Relaxed point defects in Hf7As4 (C2/m)

Each is one defect in a periodic cell, named by the atoms that it adds and removes. Nearby atoms may have rearranged, and its site needn't be the most stable one. Unless it was free, the lattice is the bulk crystal's, which may come from another functional.

One interstitial Cu atom (As24CuHf42, net moment 2.3 μB), relaxed in r2SCAN with the lattice free:
67
Lattice="8.0913 5.4064 0.0135 -8.0913 5.4064 -0.0135 -3.6976 0 14.5422" pbc="T T T"
Hf -0.02 3.599 0.016
Hf -0.02 7.227 0.016
Hf -2.768 1.806 0.437
Hf -2.768 9.02 0.437
Hf -2.759 5.413 0.458
As 2.432 3.606 1.606
As -5.66 5.413 1.608
As 2.432 7.22 1.606
As -1.587 3.606 2.17
As 6.504 5.413 2.165
As -1.587 7.22 2.17
Hf 0.494 1.807 2.477
Hf 0.492 5.413 2.483
Hf 0.494 9.02 2.477
Hf -4.102 3.61 2.941
Hf 3.986 5.413 2.947
Hf -4.102 7.216 2.941
Hf 2.04 3.609 4.504
Hf -6.049 5.413 4.486
Hf 2.04 7.217 4.504
Hf -1.263 3.603 4.83
Hf 6.828 5.413 4.83
Hf -1.263 7.223 4.83
As -3.341 1.805 4.904
As -3.339 5.413 4.902
As -3.341 9.021 4.904
As 0.552 1.801 5.818
As 0.553 5.413 5.823
As 0.552 9.026 5.818
Hf -4.605 3.61 6.619
Hf 3.487 5.413 6.637
Hf -4.605 7.216 6.619
Hf -1.865 5.413 7.246
Hf -1.861 1.783 7.253
Hf -1.861 9.043 7.253
Hf 0.9 3.582 7.877
Hf -7.207 5.413 7.873
Hf 0.9 7.244 7.877
As -4.286 1.807 8.69
As -4.279 5.413 8.659
As -4.286 9.019 8.69
As -0.312 5.413 9.503
As -0.382 1.813 9.621
As -0.382 9.014 9.621
Hf -2.456 0.007 9.696
Hf -2.474 3.6 9.664
Hf -2.474 7.226 9.664
Hf -5.751 3.631 10.021
Hf 2.339 5.413 10.035
Hf -5.751 7.196 10.021
Cu -1.578 5.413 11.448
Hf 0.418 3.588 11.59
Hf -7.7 5.413 11.575
Hf 0.418 7.238 11.59
Hf -4.243 1.793 12.051
Hf -4.22 5.413 12.085
Hf -4.243 9.033 12.051
As -2.154 3.427 12.415
As -10.216 5.413 12.357
As -2.154 7.399 12.415
As -6.158 3.618 12.953
As 1.943 5.413 12.95
As -6.158 7.208 12.953
Hf -8.998 3.636 14.11
Hf -0.97 5.413 14.119
Hf -8.998 7.19 14.11
Hf -3.702 0.007 14.538
